Relaxed crystal structures

Li2V3WO8 (C2/m), relaxed in r2SCAN+U:
{"group": "C2/m", "cell": {"a": 10.189, "b": 5.991, "c": 5.997, "beta": 124.87}, "sites": [["Li", "4i", 0.3744, 0, 0.6122], ["V", "2a", 0, 0, 0], ["V", "4e", 0.25, 0.25, 0], ["W", "2c", 0, 0, 0.5], ["O", "4i", 0.2301, 0, 0.7408], ["O", "4i", 0.2371, 0, 0.2052], ["O", "8j", 0.0097, 0.2285, 0.7562]]}

V4Si2O11 (P-1), relaxed in r2SCAN+U:
{"group": "P-1", "cell": {"a": 4.842, "b": 4.877, "c": 7.584, "alpha": 96.12, "beta": 88.36, "gamma": 99.82}, "sites": [["V", "2i", 0.2035, 0.3307, 0.9782], ["V", "2i", 0.0414, 0.2607, 0.6043], ["Si", "2i", 0.453, 0.8409, 0.7028], ["O", "1a", 0, 0, 0], ["O", "2i", 0.4649, 0.6856, 0.8836], ["O", "2i", 0.2455, 0.6329, 0.56], ["O", "2i", 0.3285, 0.1359, 0.7442], ["O", "2i", 0.767, 0.9141, 0.6163], ["O", "2i", 0.9218, 0.4414, 0.841]]}

V5Si2O13 (P1), relaxed in r2SCAN+U:
{"group": "P1", "cell": {"a": 4.882, "b": 4.898, "c": 9.081, "alpha": 100.54, "beta": 91.93, "gamma": 98.99}, "sites": [["V", "1a", 0, 0, 0], ["V", "1a", 0.0499, 0.4469, 0.837], ["V", "1a", 0.1068, 0.8961, 0.6631], ["V", "1a", 0.2458, 0.7675, 0.3467], ["V", "1a", 0.8293, 0.0897, 0.3138], ["Si", "1a", 0.5248, 0.433, 0.5822], ["Si", "1a", 0.5783, 0.4641, 0.0841], ["O", "1a", 0.0479, 0.4505, 0.3313], ["O", "1a", 0.1104, 0.9316, 0.1943], ["O", "1a", 0.2334, 0.8071, 0.8591], ["O", "1a", 0.2571, 0.3664, 0.0135], ["O", "1a", 0.3298, 0.2877, 0.6991], ["O", "1a", 0.3973, 0.7114, 0.5511], ["O", "1a", 0.5233, 0.1967, 0.4275], ["O", "1a", 0.5767, 0.7024, 0.2379], ["O", "1a", 0.7003, 0.1833, 0.1145], ["O", "1a", 0.7716, 0.6052, 0.9664], ["O", "1a", 0.8449, 0.5382, 0.6548], ["O", "1a", 0.8667, 0.0899, 0.7997], ["O", "1a", 0.9827, 0.9714, 0.4654]]}

V4Si2O11 (P1), relaxed in r2SCAN+U:
{"group": "P1", "cell": {"a": 4.847, "b": 4.889, "c": 7.541, "alpha": 96.77, "beta": 88.08, "gamma": 99.64}, "sites": [["V", "1a", 0.1965, 0.3197, 0.979], ["V", "1a", 0.7851, 0.6516, 0.0243], ["V", "1a", 0.0507, 0.2728, 0.6034], ["V", "1a", 0.9673, 0.7363, 0.3951], ["Si", "1a", 0.4634, 0.8507, 0.7037], ["Si", "1a", 0.5489, 0.1603, 0.2957], ["O", "1a", 0.0061, 0.0116, 1.0001], ["O", "1a", 0.4679, 0.6992, 0.8853], ["O", "1a", 0.5361, 0.3168, 0.1144], ["O", "1a", 0.2575, 0.638, 0.5609], ["O", "1a", 0.7576, 0.3679, 0.4394], ["O", "1a", 0.3377, 0.146, 0.741], ["O", "1a", 0.6696, 0.8656, 0.2491], ["O", "1a", 0.7784, 0.9202, 0.615], ["O", "1a", 0.2347, 0.0921, 0.3818], ["O", "1a", 0.9206, 0.4565, 0.8384], ["O", "1a", 0.0781, 0.5659, 0.1651]]}

V2SiO6 (Fdd2), relaxed in r2SCAN+U:
{"group": "Fdd2", "cell": {"a": 5.484, "b": 17.397, "c": 8.147}, "sites": [["Si", "8a", 0, 0, 0], ["V", "16b", 0.4952, 0.083, 0.8741], ["O", "16b", 0.246, -0.0001, 0.8824], ["O", "16b", -0.0152, 0.0766, 0.1176], ["O", "16b", 0.4982, 0.0938, 0.0771]]}

LiV2SiO6 (C2), relaxed in r2SCAN+U:
{"group": "C2", "cell": {"a": 5.538, "b": 8.471, "c": 9.156, "beta": 108.06}, "sites": [["Si", "2a", 0, 0, 0], ["Si", "2b", 0, 0.7429, 0.5], ["Li", "2a", 0, 0.6936, 0], ["Li", "2b", 0, 0.4382, 0.5], ["V", "4c", 0.5635, 0.8607, 0.1744], ["V", "4c", 0.9206, 0.1006, 0.333], ["O", "4c", 0.2332, 0.8749, 0.0007], ["O", "4c", 0.7327, 0.1201, 0.5005], ["O", "4c", 0.064, 0.116, 0.1492], ["O", "4c", 0.4048, 0.3574, 0.3493], ["O", "4c", 0.5981, 0.0629, 0.178], ["O", "4c", 0.9095, 0.3204, 0.3139]]}

V4Si2O11 (P1), relaxed in PBE+U:
{"group": "P1", "cell": {"a": 4.901, "b": 4.995, "c": 7.562, "alpha": 98.13, "beta": 87.93, "gamma": 98.23}, "sites": [["V", "1a", 0.1965, 0.3197, 0.979], ["V", "1a", 0.7856, 0.6768, 0.0204], ["V", "1a", 0.0438, 0.2902, 0.5954], ["V", "1a", 0.987, 0.754, 0.398], ["Si", "1a", 0.4705, 0.8702, 0.698], ["Si", "1a", 0.5573, 0.1817, 0.2943], ["O", "1a", 0.0072, 0.017, -0.0042], ["O", "1a", 0.4837, 0.722, 0.879], ["O", "1a", 0.5385, 0.3335, 0.1138], ["O", "1a", 0.2591, 0.6614, 0.5565], ["O", "1a", 0.7685, 0.384, 0.438], ["O", "1a", 0.345, 0.1643, 0.7408], ["O", "1a", 0.6783, 0.8843, 0.2472], ["O", "1a", 0.7803, 0.9321, 0.6061], ["O", "1a", 0.2469, 0.1173, 0.3842], ["O", "1a", 0.9334, 0.4602, 0.836], ["O", "1a", 0.0766, 0.5821, 0.1618]]}
